Relaxed structures from a DFT study of Al on Ir's site at the 1/2⟨110⟩ edge dislocation in Ir (Fm-3m)

They can include metastable forms and reference structures, such as a clean host or a free molecule. Learned potentials proposed many of the starting structures, and made any amorphous part.

The defect in the dipole's cell (AlIr743), relaxed in PBEsol with the first 502 atoms held:
744
Lattice="42.242 0 0 0.0701 26.5451 2.3458 0 0 9.383" pbc="T T T"
Ir 19.674 1.133 0.743
Ir 16.853 1.278 0.72
Ir 14.026 1.4 0.69
Ir 28.224 7.383 0.734
Ir 30.926 7.353 0.733
Ir 33.63 7.372 0.733
Ir 36.332 7.435 0.734
Ir 25.526 7.457 0.736
Ir 39.026 7.532 0.736
Ir 22.84 7.565 0.741
Ir 41.702 7.654 0.747
Ir 30.897 0.72 0.81
Ir 33.708 0.748 0.805
Ir 28.086 0.762 0.802
Ir 36.507 0.834 0.788
Ir 25.286 0.861 0.784
Ir 22.484 0.992 0.763
Ir 39.303 0.955 0.769
Ir 42.103 1.085 0.75
Ir 20.177 7.7 0.76
Ir 2.107 7.796 0.775
Ir 17.555 7.863 0.803
Ir 4.707 7.96 0.83
Ir 7.276 8.044 0.896
Ir 9.841 8.022 0.949
Ir 12.414 8.031 0.931
Ir 14.977 8.009 0.867
Ir 6.8 3.602 1.431
Ir 9.733 3.622 1.377
Ir 12.665 3.618 1.392
Ir 26.747 3.003 1.547
Ir 23.969 3.109 1.533
Ir 37.836 3.08 1.538
Ir 21.181 3.238 1.515
Ir 40.616 3.198 1.523
Ir 1.162 3.329 1.503
Ir 18.383 3.382 1.49
Ir 3.962 3.468 1.474
Ir 15.565 3.534 1.456
Ir 26.924 9.634 1.507
Ir 29.598 9.582 1.502
Ir 32.273 9.576 1.502
Ir 34.949 9.616 1.505
Ir 24.257 9.728 1.515
Ir 37.622 9.698 1.511
Ir 40.283 9.813 1.522
Ir 0.686 9.95 1.541
Ir 21.604 9.854 1.529
Ir 32.251 16.246 1.454
Ir 27.051 16.293 1.478
Ir 29.657 16.252 1.456
Ir 34.857 16.272 1.474
Ir 24.436 16.409 1.514
Ir 37.472 16.372 1.509
Ir 21.813 16.566 1.547
Ir 29.52 2.937 1.554
Ir 32.292 2.931 1.555
Ir 35.063 2.984 1.55
Ir 18.97 10.005 1.554
Ir 13.737 10.248 1.623
Ir 16.351 10.158 1.589
Ir 19.172 16.71 1.567
Ir 8.284 5.759 2.011
Ir 11.192 5.761 1.983
Ir 14.15 5.728 2.069
Ir 30.959 18.503 2.138
Ir 17.116 5.632 2.23
Ir 5.264 5.703 2.182
Ir 25.824 18.547 2.247
Ir 28.391 18.484 2.179
Ir 33.528 18.474 2.174
Ir 36.094 18.517 2.24
Ir 30.916 5.138 2.314
Ir 25.435 5.249 2.306
Ir 28.178 5.171 2.312
Ir 33.652 5.159 2.313
Ir 36.393 5.227 2.308
Ir 39.138 5.327 2.3
Ir 22.684 5.359 2.296
Ir 41.892 5.447 2.288
Ir 19.923 5.49 2.277
Ir 2.424 5.579 2.26
Ir 28.289 11.823 2.272
Ir 30.942 11.795 2.265
Ir 33.597 11.81 2.27
Ir 25.635 11.898 2.285
Ir 36.253 11.873 2.282
Ir 22.99 12.017 2.301
Ir 38.904 11.98 2.296
Ir 20.355 12.164 2.323
Ir 23.235 18.714 2.306
Ir 20.597 18.867 2.339
Ir 21.048 25.434 2.341
Ir 18.241 25.573 2.321
Ir 17.726 12.317 2.352
Ir 29.523 25.076 2.418
Ir 32.396 25.071 2.42
Ir 35.229 25.132 2.395
Ir 26.69 25.154 2.39
Ir 23.864 25.29 2.364
Ir 38.052 25.254 2.368
Ir 29.635 14.025 3.025
Ir 32.262 14.019 3.023
Ir 27.004 14.073 3.048
Ir 34.894 14.053 3.044
Ir 26.686 0.806 3.139
Ir 35.109 0.785 3.143
Ir 23.885 0.924 3.119
Ir 37.904 0.892 3.124
Ir 40.702 1.019 3.105
Ir 21.08 1.062 3.099
Ir 18.266 1.205 3.077
Ir 15.44 1.345 3.052
Ir 26.874 7.415 3.08
Ir 29.575 7.362 3.079
Ir 32.278 7.357 3.079
Ir 34.981 7.399 3.079
Ir 24.181 7.507 3.083
Ir 37.68 7.48 3.08
Ir 21.505 7.63 3.094
Ir 40.367 7.59 3.086
Ir 0.788 7.722 3.104
Ir 18.86 7.777 3.123
Ir 3.413 7.877 3.145
Ir 37.529 14.145 3.074
Ir 24.372 14.179 3.08
Ir 21.742 14.33 3.109
Ir 19.109 14.479 3.132
Ir 19.435 21.139 3.143
Ir 29.49 0.733 3.153
Ir 32.305 0.725 3.155
Ir 16.264 7.949 3.179
Ir 5.994 8.019 3.209
Ir 13.695 8.034 3.247
Ir 36.879 20.834 3.233
Ir 25.017 20.865 3.222
Ir 22.2 21.005 3.166
Ir 8.557 8.041 3.273
Ir 11.129 8.018 3.297
Ir 28.017 20.781 3.396
Ir 33.872 20.767 3.407
Ir 30.95 20.757 3.455
Ir 8.262 3.624 3.741
Ir 11.193 3.619 3.722
Ir 19.783 3.308 3.849
Ir 2.56 3.398 3.836
Ir 5.374 3.54 3.803
Ir 16.979 3.456 3.82
Ir 14.134 3.597 3.773
Ir 28.261 9.602 3.85
Ir 30.936 9.573 3.847
Ir 33.611 9.59 3.849
Ir 30.954 16.247 3.798
Ir 25.744 16.341 3.842
Ir 28.356 16.264 3.81
Ir 33.552 16.252 3.807
Ir 36.164 16.313 3.837
Ir 30.906 2.926 3.9
Ir 28.134 2.964 3.897
Ir 33.677 2.951 3.899
Ir 36.449 3.028 3.89
Ir 25.36 3.052 3.886
Ir 39.225 3.137 3.877
Ir 22.576 3.172 3.871
Ir 42.009 3.262 3.859
Ir 25.59 9.676 3.856
Ir 36.286 9.652 3.853
Ir 22.928 9.787 3.867
Ir 38.954 9.752 3.861
Ir 20.285 9.927 3.886
Ir 41.608 9.879 3.876
Ir 17.659 10.085 3.916
Ir 38.783 16.446 3.872
Ir 23.126 16.487 3.878
Ir 20.495 16.641 3.904
Ir 17.845 16.773 3.92
Ir 20.944 23.258 3.926
Ir 18.154 23.39 3.906
Ir 15.043 10.213 3.953
Ir 35.338 22.936 3.996
Ir 26.57 22.961 3.989
Ir 23.743 23.113 3.952
Ir 38.165 23.075 3.957
Ir 29.488 22.9 4.053
Ir 32.415 22.896 4.056
Ir 9.744 5.763 4.33
Ir 6.777 5.737 4.43
Ir 12.648 5.752 4.35
Ir 15.676 5.691 4.517
Ir 29.673 18.494 4.498
Ir 32.246 18.492 4.493
Ir 24.061 5.301 4.647
Ir 37.765 5.274 4.65
Ir 21.305 5.423 4.634
Ir 40.514 5.385 4.641
Ir 1.031 5.513 4.623
Ir 3.833 5.646 4.58
Ir 18.526 5.561 4.604
Ir 29.616 11.803 4.613
Ir 32.269 11.797 4.612
Ir 34.925 11.836 4.621
Ir 26.962 11.855 4.624
Ir 37.58 11.921 4.634
Ir 24.311 11.953 4.638
Ir 27.109 18.498 4.558
Ir 34.81 18.48 4.551
Ir 24.535 18.626 4.624
Ir 37.382 18.587 4.618
Ir 29.547 5.148 4.66
Ir 32.284 5.142 4.66
Ir 26.807 5.205 4.655
Ir 35.022 5.188 4.657
Ir 40.225 12.045 4.651
Ir 21.671 12.089 4.657
Ir 19.04 12.241 4.683
Ir 16.41 12.382 4.713
Ir 21.922 18.794 4.672
Ir 19.265 18.933 4.693
Ir 25.277 25.217 4.721
Ir 36.641 25.188 4.726
Ir 39.46 25.323 4.703
Ir 22.454 25.363 4.698
Ir 19.644 25.504 4.677
Ir 16.84 25.638 4.656
Ir 28.104 25.104 4.752
Ir 30.959 25.069 4.769
Ir 33.817 25.09 4.755
Ir 19.675 1.132 5.434
Ir 42.103 1.085 5.442
Ir 16.853 1.279 5.411
Ir 14.027 1.4 5.381
Ir 28.224 7.383 5.425
Ir 30.926 7.353 5.424
Ir 33.63 7.372 5.425
Ir 36.332 7.435 5.425
Ir 25.526 7.457 5.427
Ir 39.026 7.532 5.428
Ir 22.84 7.565 5.433
Ir 41.702 7.653 5.439
Ir 28.32 14.043 5.38
Ir 30.949 14.017 5.367
Ir 33.577 14.03 5.377
Ir 25.687 14.118 5.41
Ir 36.212 14.091 5.404
Ir 38.845 14.211 5.434
Ir 23.057 14.252 5.441
Ir 30.897 0.719 5.501
Ir 33.708 0.748 5.496
Ir 28.086 0.762 5.494
Ir 36.507 0.834 5.479
Ir 25.286 0.861 5.475
Ir 22.484 0.992 5.455
Ir 39.303 0.955 5.46
Ir 20.177 7.7 5.451
Ir 2.107 7.796 5.467
Ir 17.555 7.863 5.494
Ir 4.706 7.96 5.521
Ir 20.427 14.406 5.467
Ir 17.789 14.546 5.487
Ir 23.603 20.935 5.532
Ir 38.296 20.897 5.538
Ir 20.814 21.075 5.497
Ir 18.057 21.2 5.483
Ir 7.276 8.044 5.588
Ir 9.841 8.022 5.641
Ir 12.414 8.031 5.622
Ir 14.977 8.009 5.559
Ir 26.485 20.814 5.643
Ir 35.393 20.793 5.664
Ir 29.5 20.763 5.789
Ir 32.4 20.757 5.793
Ir 15.564 3.534 6.148
Ir 6.8 3.602 6.122
Ir 9.733 3.622 6.068
Ir 12.665 3.618 6.084
Ir 32.252 16.246 6.146
Ir 29.657 16.252 6.147
Ir 29.52 2.937 6.245
Ir 32.292 2.931 6.246
Ir 26.747 3.003 6.238
Ir 35.063 2.984 6.241
Ir 23.969 3.109 6.225
Ir 37.836 3.08 6.229
Ir 21.181 3.238 6.207
Ir 40.616 3.198 6.214
Ir 1.162 3.329 6.194
Ir 18.384 3.381 6.181
Ir 3.962 3.468 6.166
Ir 26.924 9.634 6.198
Ir 29.598 9.582 6.194
Ir 32.273 9.576 6.193
Ir 34.949 9.616 6.197
Ir 24.257 9.728 6.206
Ir 37.622 9.698 6.203
Ir 40.283 9.813 6.213
Ir 0.686 9.95 6.232
Ir 21.604 9.854 6.221
Ir 18.97 10.005 6.245
Ir 27.051 16.293 6.17
Ir 34.857 16.272 6.165
Ir 24.436 16.409 6.206
Ir 37.472 16.372 6.201
Ir 21.813 16.566 6.238
Ir 13.737 10.248 6.314
Ir 16.351 10.158 6.28
Ir 19.172 16.71 6.259
Ir 25.15 23.037 6.315
Ir 36.757 23.004 6.319
Ir 22.343 23.187 6.283
Ir 19.548 23.326 6.261
Ir 28.011 22.911 6.367
Ir 30.954 22.9 6.408
Ir 33.889 22.899 6.375
Ir 8.284 5.759 6.702
Ir 11.192 5.761 6.675
Ir 14.15 5.728 6.76
Ir 30.959 18.503 6.829
Ir 17.116 5.632 6.922
Ir 5.264 5.703 6.873
Ir 25.824 18.547 6.938
Ir 28.391 18.484 6.871
Ir 33.528 18.475 6.865
Ir 36.094 18.518 6.931
Ir 30.916 5.138 7.006
Ir 25.435 5.249 6.998
Ir 28.178 5.17 7.004
Ir 33.652 5.159 7.005
Ir 36.393 5.227 7
Ir 39.138 5.327 6.992
Ir 22.684 5.359 6.987
Ir 41.892 5.447 6.98
Ir 19.923 5.49 6.968
Ir 2.424 5.579 6.952
Ir 28.289 11.823 6.963
Ir 30.942 11.795 6.957
Ir 33.597 11.81 6.962
Ir 25.635 11.898 6.976
Ir 36.253 11.873 6.973
Ir 22.99 12.017 6.993
Ir 38.904 11.98 6.988
Ir 20.355 12.164 7.015
Ir 17.726 12.317 7.043
Ir 23.235 18.714 6.997
Ir 20.597 18.867 7.031
Ir 21.048 25.434 7.033
Ir 18.241 25.573 7.013
Ir 29.523 25.076 7.109
Ir 32.396 25.071 7.111
Ir 35.229 25.132 7.087
Ir 26.691 25.154 7.082
Ir 23.864 25.29 7.055
Ir 38.052 25.254 7.06
Ir 15.44 1.345 7.743
Ir 29.635 14.025 7.717
Ir 32.262 14.019 7.715
Ir 27.004 14.073 7.74
Ir 34.894 14.053 7.735
Ir 29.49 0.733 7.845
Ir 32.305 0.726 7.846
Ir 26.686 0.806 7.831
Ir 35.109 0.785 7.834
Ir 23.885 0.924 7.811
Ir 37.904 0.892 7.816
Ir 40.702 1.019 7.797
Ir 21.08 1.062 7.791
Ir 18.266 1.205 7.769
Ir 26.874 7.415 7.772
Ir 29.575 7.362 7.77
Ir 32.278 7.357 7.77
Ir 34.981 7.399 7.771
Ir 24.181 7.507 7.775
Ir 37.68 7.48 7.772
Ir 21.505 7.63 7.786
Ir 40.367 7.59 7.777
Ir 0.788 7.722 7.796
Ir 18.86 7.777 7.815
Ir 3.413 7.877 7.837
Ir 37.529 14.145 7.766
Ir 24.372 14.179 7.771
Ir 21.742 14.33 7.801
Ir 19.109 14.479 7.824
Ir 19.435 21.139 7.835
Ir 16.264 7.949 7.87
Ir 5.994 8.019 7.9
Ir 13.695 8.034 7.938
Ir 36.879 20.834 7.925
Ir 25.017 20.865 7.913
Ir 22.2 21.005 7.857
Ir 8.558 8.041 7.964
Ir 11.129 8.018 7.988
Ir 28.017 20.781 8.088
Ir 30.95 20.757 8.147
Ir 33.872 20.767 8.099
Ir 8.262 3.625 8.433
Ir 11.194 3.619 8.413
Ir 19.783 3.308 8.541
Ir 2.56 3.398 8.527
Ir 5.374 3.54 8.494
Ir 16.979 3.456 8.511
Ir 14.134 3.597 8.465
Ir 28.261 9.602 8.542
Ir 30.935 9.573 8.539
Ir 33.611 9.59 8.54
Ir 25.59 9.676 8.547
Ir 36.286 9.652 8.545
Ir 30.954 16.247 8.49
Ir 25.744 16.341 8.533
Ir 28.356 16.264 8.501
Ir 33.552 16.252 8.499
Ir 36.164 16.312 8.528
Ir 30.906 2.926 8.592
Ir 28.134 2.964 8.589
Ir 33.677 2.951 8.591
Ir 36.449 3.028 8.582
Ir 25.359 3.052 8.578
Ir 39.225 3.137 8.568
Ir 22.576 3.172 8.562
Ir 42.009 3.262 8.551
Ir 22.928 9.787 8.558
Ir 38.954 9.752 8.553
Ir 20.285 9.927 8.577
Ir 41.608 9.879 8.567
Ir 17.659 10.085 8.608
Ir 15.043 10.213 8.644
Ir 38.783 16.446 8.564
Ir 23.126 16.487 8.569
Ir 20.495 16.641 8.596
Ir 17.845 16.773 8.612
Ir 23.743 23.113 8.644
Ir 38.165 23.075 8.649
Ir 20.944 23.258 8.617
Ir 18.154 23.39 8.598
Ir 29.487 22.9 8.744
Ir 32.415 22.896 8.747
Ir 35.338 22.936 8.687
Ir 26.57 22.961 8.68
Ir 9.744 5.764 9.022
Ir 12.648 5.752 9.041
Ir 6.776 5.737 9.122
Ir 15.676 5.691 9.209
Ir 27.109 18.498 9.25
Ir 29.673 18.494 9.189
Ir 32.246 18.492 9.185
Ir 34.81 18.48 9.243
Ir 26.807 5.205 9.347
Ir 35.022 5.188 9.348
Ir 24.061 5.301 9.339
Ir 37.765 5.274 9.342
Ir 21.305 5.423 9.326
Ir 40.515 5.385 9.332
Ir 1.031 5.513 9.315
Ir 3.833 5.646 9.271
Ir 18.526 5.561 9.295
Ir 29.616 11.803 9.304
Ir 32.269 11.797 9.303
Ir 34.925 11.836 9.313
Ir 26.962 11.855 9.315
Ir 37.58 11.921 9.326
Ir 24.311 11.953 9.33
Ir 40.225 12.045 9.342
Ir 21.671 12.089 9.349
Ir 24.535 18.626 9.316
Ir 37.382 18.586 9.31
Ir 16.84 25.638 9.348
Ir 29.547 5.148 9.351
Ir 32.284 5.142 9.352
Ir 19.04 12.241 9.374
Ir 16.41 12.382 9.404
Ir 21.922 18.794 9.363
Ir 19.265 18.933 9.385
Ir 28.104 25.105 9.444
Ir 33.817 25.09 9.447
Ir 25.277 25.217 9.413
Ir 36.641 25.188 9.417
Ir 39.46 25.323 9.395
Ir 22.454 25.363 9.389
Ir 19.644 25.504 9.369
Ir 30.959 25.069 9.461
Ir 28.32 14.043 10.071
Ir 30.949 14.017 10.059
Ir 33.577 14.03 10.068
Ir 25.687 14.118 10.101
Ir 36.212 14.091 10.096
Ir 38.845 14.211 10.126
Ir 23.057 14.252 10.132
Ir 20.427 14.406 10.159
Ir 17.789 14.546 10.179
Ir 23.603 20.935 10.224
Ir 38.296 20.897 10.23
Ir 20.814 21.075 10.189
Ir 18.057 21.2 10.175
Ir 26.485 20.814 10.335
Ir 35.392 20.793 10.356
Ir 29.5 20.763 10.481
Ir 32.401 20.757 10.484
Ir 25.15 23.037 11.006
Ir 36.757 23.004 11.011
Ir 22.343 23.187 10.975
Ir 19.548 23.326 10.952
Ir 28.011 22.911 11.059
Ir 30.954 22.9 11.099
Ir 33.889 22.899 11.067
Ir 2.667 1.22 0.731
Ir 5.489 1.353 0.707
Ir 8.314 1.44 0.678
Ir 11.181 1.45 0.669
Ir 40.096 16.521 1.542
Ir 3.313 10.1 1.57
Ir 5.931 10.223 1.606
Ir 8.54 10.27 1.632
Ir 11.137 10.271 1.638
Ir 0.491 16.662 1.563
Ir 3.151 16.788 1.576
Ir 16.513 16.828 1.58
Ir 5.82 16.882 1.588
Ir 8.489 16.941 1.592
Ir 11.167 16.947 1.588
Ir 13.844 16.907 1.585
Ir 41.544 12.115 2.315
Ir 1.936 12.261 2.34
Ir 38.683 18.671 2.3
Ir 41.321 18.821 2.337
Ir 40.864 25.39 2.347
Ir 1.423 25.522 2.328
Ir 4.221 25.65 2.308
Ir 7.017 25.747 2.29
Ir 15.44 25.696 2.3
Ir 9.824 25.801 2.28
Ir 12.639 25.779 2.284
Ir 4.569 12.392 2.369
Ir 15.094 12.433 2.384
Ir 7.204 12.479 2.398
Ir 9.834 12.5 2.416
Ir 12.462 12.49 2.409
Ir 1.734 18.95 2.353
Ir 17.923 18.994 2.352
Ir 4.435 19.055 2.356
Al 7.129 19.137 2.358
Ir 15.226 19.092 2.356
Ir 9.825 19.167 2.358
Ir 12.54 19.152 2.358
Ir 6.9 1.403 3.038
Ir 12.608 1.434 3.022
Ir 9.743 1.451 3.015
Ir 1.266 1.15 3.086
Ir 4.076 1.289 3.065
Ir 40.161 14.284 3.102
Ir 0.554 14.43 3.125
Ir 3.198 14.563 3.143
Ir 16.465 14.605 3.149
Ir 0.225 21.095 3.147
Ir 2.983 21.21 3.136
Ir 5.729 21.302 3.124
Ir 13.939 21.341 3.126
Ir 16.682 21.254 3.132
Ir 8.462 21.368 3.121
Ir 11.197 21.379 3.123
Ir 5.85 14.661 3.158
Ir 8.503 14.717 3.168
Ir 11.156 14.726 3.17
Ir 13.812 14.688 3.163
Ir 39.701 20.964 3.17
Ir 2.001 10.024 3.9
Ir 4.623 10.17 3.934
Ir 41.413 16.594 3.9
Ir 1.821 16.731 3.916
Ir 4.489 16.843 3.923
Ir 7.155 16.916 3.931
Ir 12.504 16.936 3.932
Ir 15.179 16.873 3.929
Ir 9.824 16.951 3.931
Ir 40.962 23.214 3.931
Ir 1.505 23.343 3.911
Ir 4.28 23.465 3.898
Ir 7.058 23.547 3.882
Ir 15.375 23.502 3.892
Ir 9.837 23.602 3.883
Ir 12.604 23.576 3.883
Ir 7.238 10.256 3.966
Ir 9.84 10.274 3.983
Ir 12.435 10.265 3.979
Ir 5.62 25.706 4.645
Ir 14.041 25.745 4.637
Ir 8.417 25.783 4.63
Ir 11.226 25.792 4.625
Ir 0.62 12.188 4.672
Ir 3.252 12.333 4.699
Ir 5.886 12.441 4.729
Ir 13.777 12.469 4.744
Ir 39.991 18.75 4.668
Ir 0.4 18.889 4.695
Ir 3.087 19.008 4.706
Ir 16.582 19.046 4.7
Ir 5.781 19.097 4.697
Ir 13.887 19.127 4.706
Ir 8.476 19.154 4.696
Ir 11.177 19.167 4.708
Ir 42.265 25.457 4.683
Ir 2.829 25.581 4.662
Ir 8.521 12.493 4.754
Ir 11.148 12.502 4.76
Ir 2.668 1.22 5.422
Ir 5.489 1.353 5.398
Ir 8.314 1.44 5.368
Ir 11.181 1.449 5.361
Ir 41.478 14.357 5.46
Ir 1.874 14.498 5.481
Ir 4.523 14.619 5.496
Ir 7.177 14.685 5.516
Ir 9.83 14.727 5.516
Ir 12.485 14.712 5.513
Ir 15.139 14.652 5.502
Ir 41.088 21.03 5.501
Ir 1.606 21.155 5.484
Ir 4.352 21.263 5.472
Ir 7.095 21.336 5.465
Ir 15.31 21.301 5.474
Ir 9.832 21.381 5.463
Ir 12.566 21.366 5.467
Ir 40.095 16.521 6.233
Ir 16.764 23.45 6.244
Ir 5.672 23.506 6.231
Ir 13.988 23.544 6.232
Ir 8.445 23.576 6.222
Ir 11.217 23.592 6.23
Ir 3.313 10.1 6.262
Ir 5.931 10.223 6.298
Ir 8.541 10.27 6.324
Ir 11.136 10.272 6.329
Ir 0.492 16.664 6.255
Ir 3.149 16.787 6.267
Ir 16.514 16.827 6.271
Ir 5.82 16.884 6.279
Ir 8.492 16.939 6.282
Ir 11.168 16.945 6.279
Ir 13.844 16.909 6.277
Ir 39.565 23.145 6.288
Ir 0.115 23.279 6.266
Ir 2.896 23.402 6.252
Ir 41.545 12.115 7.006
Ir 1.936 12.261 7.031
Ir 38.679 18.672 6.992
Ir 41.311 18.822 7.029
Ir 1.734 18.95 7.044
Ir 17.926 18.994 7.044
Ir 4.419 19.056 7.048
Ir 7.128 19.131 7.049
Ir 15.236 19.092 7.048
Ir 9.842 19.166 7.049
Ir 12.539 19.152 7.049
Ir 40.864 25.39 7.039
Ir 1.424 25.523 7.02
Ir 4.221 25.648 7.001
Ir 7.017 25.743 6.987
Ir 15.441 25.696 6.992
Ir 9.824 25.799 6.973
Ir 12.638 25.779 6.976
Ir 4.568 12.394 7.059
Ir 15.094 12.434 7.075
Ir 7.204 12.482 7.085
Ir 9.835 12.502 7.106
Ir 12.462 12.49 7.101
Ir 6.901 1.405 7.728
Ir 12.611 1.436 7.714
Ir 9.741 1.452 7.706
Ir 1.264 1.153 7.778
Ir 4.078 1.289 7.756
Ir 40.161 14.284 7.793
Ir 0.554 14.43 7.816
Ir 3.195 14.562 7.833
Ir 16.466 14.605 7.84
Ir 0.226 21.094 7.838
Ir 2.98 21.211 7.829
Ir 5.726 21.303 7.816
Ir 13.938 21.339 7.817
Ir 16.683 21.254 7.824
Ir 8.461 21.365 7.812
Ir 11.199 21.38 7.816
Ir 5.848 14.663 7.854
Ir 8.506 14.717 7.865
Ir 11.159 14.725 7.86
Ir 13.813 14.688 7.854
Ir 39.7 20.964 7.862
Ir 2.002 10.026 8.592
Ir 4.623 10.17 8.625
Ir 41.412 16.594 8.591
Ir 1.82 16.729 8.611
Ir 4.482 16.837 8.622
Ir 7.156 16.921 8.63
Ir 9.832 16.946 8.631
Ir 12.505 16.934 8.627
Ir 15.18 16.873 8.62
Ir 40.963 23.214 8.622
Ir 1.507 23.342 8.603
Ir 4.289 23.457 8.588
Ir 15.374 23.501 8.583
Ir 7.059 23.556 8.569
Ir 9.827 23.591 8.573
Ir 12.601 23.575 8.575
Ir 7.238 10.258 8.656
Ir 9.84 10.274 8.675
Ir 12.434 10.267 8.67
Ir 5.618 25.706 9.337
Ir 14.04 25.745 9.328
Ir 8.42 25.784 9.321
Ir 11.231 25.797 9.319
Ir 0.62 12.187 9.363
Ir 3.255 12.338 9.392
Ir 5.888 12.44 9.42
Ir 8.519 12.492 9.446
Ir 13.777 12.468 9.436
Ir 39.991 18.75 9.359
Ir 0.4 18.889 9.381
Ir 3.087 19.004 9.388
Ir 16.582 19.047 9.392
Ir 5.781 19.097 9.402
Ir 13.887 19.127 9.392
Ir 8.476 19.154 9.401
Ir 11.177 19.163 9.39
Ir 42.266 25.457 9.375
Ir 2.824 25.586 9.357
Ir 11.146 12.508 9.454
Ir 41.477 14.357 10.151
Ir 1.871 14.497 10.172
Ir 4.517 14.607 10.186
Ir 7.177 14.696 10.204
Ir 9.835 14.717 10.207
Ir 12.487 14.712 10.205
Ir 15.14 14.652 10.193
Ir 41.089 21.03 10.192
Ir 1.606 21.153 10.179
Ir 4.36 21.258 10.173
Ir 7.095 21.343 10.161
Ir 15.309 21.301 10.165
Ir 9.824 21.375 10.164
Ir 12.566 21.363 10.163
Ir 2.9 23.401 10.941
Ir 16.763 23.45 10.936
Ir 5.676 23.507 10.928
Ir 13.987 23.543 10.924
Ir 8.442 23.578 10.92
Ir 11.212 23.59 10.92
Ir 39.565 23.145 10.979
Ir 0.116 23.279 10.957
